Relaxed structures: KNbO3/Ba0.5Pb0.5TiO3 on K0.5Na0.5TaO3(001)

Each layer is strained to the substrate's lattice, and an alloy is one ordered cell. In a superlattice, the layers' middles were held while the interfaces relaxed.

A superlattice of the two layers (Ba5K13Nb13O72Pb6Ti11), relaxed in r2SCAN:
120
Lattice="5.567 0 0 0 5.567 0 0 0 48.0559" pbc="T T T"
Ti 5.565 0 0.031
O 1.381 1.385 0.052
O 4.185 1.385 0.052
O 1.381 4.18 0.052
O 4.185 4.18 0.052
O 2.785 2.783 2.05
Ba 2.782 5.566 2.018
O 5.566 5.566 2.007
Pb 5.562 2.783 2.064
O 1.381 1.398 4.007
O 4.187 1.398 4.007
Ti 2.78 2.783 3.993
O 1.38 4.168 4.008
O 4.187 4.169 4.008
Ti 5.564 5.566 4.012
O -0.001 0 5.991
Ba 2.783 0 5.991
O 2.784 2.783 5.999
Pb 5.566 2.783 6.006
Ti 0 0 7.974
O 1.384 1.399 7.974
O 4.183 1.399 7.974
Ti 2.784 2.784 7.974
O 1.384 4.168 7.974
O 4.183 4.168 7.974
O 0 0 9.968
Ba 2.784 0 9.968
Pb 0 2.784 9.968
O 2.783 2.784 9.968
Ti 0 0 11.961
O 1.384 1.399 11.961
O 4.183 1.399 11.961
Ti 2.784 2.784 11.961
O 1.384 4.168 11.961
O 4.183 4.168 11.961
O 0 0 13.955
Ba 2.783 0 13.955
Pb 0 2.783 13.955
O 2.784 2.783 13.955
Ti 2.784 2.783 15.948
Ti 0 0 15.955
O 1.386 1.399 15.952
O 4.181 1.399 15.952
O 1.386 4.168 15.952
O 4.181 4.168 15.952
O 0 0 17.943
Pb 0 2.784 17.913
O 2.784 2.783 17.947
Ba 2.784 0 17.968
Ti 0 0 19.946
O 1.368 1.416 19.936
O 4.199 1.416 19.936
Ti 2.783 2.784 19.934
O 1.368 4.151 19.936
O 4.199 4.151 19.936
Pb 5.566 2.783 21.698
O 0 -0.001 21.933
K 2.783 0 21.884
O 2.783 2.783 21.937
Nb 5.566 0 23.933
O 1.388 1.395 23.93
O 4.178 1.395 23.931
Nb 2.782 2.783 23.922
O 1.388 4.172 23.93
O 4.178 4.171 23.931
O 0 0 25.941
K 2.783 0 25.945
K 0 2.783 25.945
O 2.783 2.783 25.946
Nb 0 0 27.958
O 1.391 1.391 27.955
O 4.175 1.391 27.955
Nb 2.783 2.783 27.95
O 1.391 4.176 27.955
O 4.175 4.176 27.955
K 2.783 0 29.966
O 5.566 0 29.965
K 0 2.783 29.966
O 2.784 2.783 29.968
Nb 0 0 31.978
O 1.39 1.393 31.977
O 4.174 1.39 31.979
Nb 2.784 2.784 31.978
O 1.393 4.177 31.977
O 4.177 4.174 31.979
O 0.001 0 33.987
K 2.783 0 33.987
K 0 2.783 33.987
O 2.783 2.784 33.987
Nb 0 0 35.997
O 1.39 1.393 35.998
O 4.174 1.39 35.996
Nb 2.784 2.784 35.997
O 1.393 4.177 35.998
O 4.177 4.174 35.996
K 2.784 0 38.007
O 5.566 0 38.007
K 0 2.784 38.007
O 2.784 2.783 38.007
O 1.399 1.399 40.02
O 4.168 1.399 40.02
Nb 2.783 2.783 39.954
O 1.399 4.168 40.02
O 4.168 4.168 40.02
Nb -0.001 0 40.074
O 0 0 42.004
K 2.783 -0.001 42.028
O 2.783 2.783 42.043
K 5.566 2.783 42.028
Nb 2.782 2.782 43.942
O 1.393 1.393 44.049
O 4.174 1.393 44.049
O 1.393 4.174 44.049
O 4.174 4.174 44.049
Nb 5.565 5.566 44.15
K 2.783 0 46.067
O 2.783 2.783 46.071
K 5.566 2.784 46.078
O 5.566 5.566 46.055
Nb 2.781 2.783 47.958
